Relaxed structures from a DFT study of these cases:
- bulk wurtzite Al0.67Sc0.33N; ordered alloy with zigzag chains of the rarer cation, stress-free
- bulk rock-salt TaC; stress-free
- a shorted capacitor of wurtzite Al0.67Sc0.33N (0001) between Ta-ended TaC(111) electrodes; 8 cation planes thick, ordered alloy with zigzag chains of the rarer cation, rock-salt TaC strained to fit the film, abrupt single-domain model

They can include metastable forms, forms that only their symmetry keeps from distorting, and reference structures, such as a clean host or a free molecule. Many lattices were held, and may come from another functional. Learned potentials proposed many of the starting structures, and made any amorphous part.

An electrode's bulk crystal (TaC), relaxed in r2SCAN+rVV10 with the lattice free:
{"group": "Fm-3m", "cell": {"a": 4.454}, "sites": [["C", "4b", 0, 0, 0.5], ["Ta", "4a", 0, 0, 0]]}

A periodic stack of film and electrode (16 Al, 9 C, 24 N, 8 Sc and 12 Ta atoms), relaxed in r2SCAN+rVV10 with its third lattice vector free:
69
Lattice="5.6364 0 0 -2.8182 4.9051 0 0.9427 1.6314 29.2878" pbc="T T T"
N 2.917 1.785 1.864
N 0.099 3.123 1.866
N 2.691 4.906 2.155
Sc -0.849 4.906 2.348
Al 4.69 1.692 2.455
Al 1.871 3.214 2.455
N 4.603 1.796 4.343
N 1.785 3.109 4.343
N -0.781 4.905 4.561
Sc 2.751 4.905 4.755
Al 2.835 1.684 4.923
Al 0.017 3.22 4.923
N 2.912 1.787 6.809
N 0.094 3.118 6.809
N 2.673 4.905 6.997
Sc -0.876 4.905 7.233
Al 4.689 1.677 7.371
Al 1.871 3.229 7.371
N 4.613 1.781 9.262
N 1.795 3.126 9.262
N -0.794 4.906 9.462
Sc 2.758 4.906 9.71
Al 2.834 1.68 9.82
Al 0.016 3.227 9.82
N 2.912 1.781 11.708
N 0.093 3.124 11.707
N 2.679 4.905 11.951
Sc -0.857 4.905 12.169
Al 4.684 1.693 12.279
Al 1.865 3.212 12.279
N 4.599 1.809 14.164
N 1.78 3.095 14.164
N -0.769 4.904 14.412
Sc 2.732 4.905 14.559
Al 2.844 1.697 14.753
Al 0.026 3.208 14.754
N 2.927 1.805 16.666
N 0.109 3.098 16.667
N 2.654 4.904 16.696
Sc -0.907 4.904 16.881
Al 4.712 1.635 17.182
Al 1.895 3.267 17.182
Ta 2.827 1.641 19.29
Ta 0.012 3.259 19.289
Ta 2.818 4.905 19.272
C 0.947 1.632 20.468
C 3.764 3.263 20.466
C 0.953 4.9 20.464
Ta 4.706 1.623 21.709
Ta 1.892 3.265 21.71
Ta -0.931 4.89 21.695
C 2.825 1.627 22.974
C 0.008 3.266 22.974
C 2.828 4.899 22.971
Ta 0.948 1.629 24.261
Ta 3.763 3.266 24.287
Ta 0.942 4.907 24.287
C 4.695 1.634 25.531
C 1.887 3.262 25.546
C -0.928 4.912 25.542
Ta 2.8 1.636 26.689
Ta 0.007 3.249 26.659
Ta 2.832 4.93 26.661
N -0.071 3.41 28.726
N 2.744 4.757 28.725
N 2.979 1.632 28.901
Sc 6.533 1.631 29.205
Al 3.78 3.299 29.252
Al 0.96 4.87 29.255
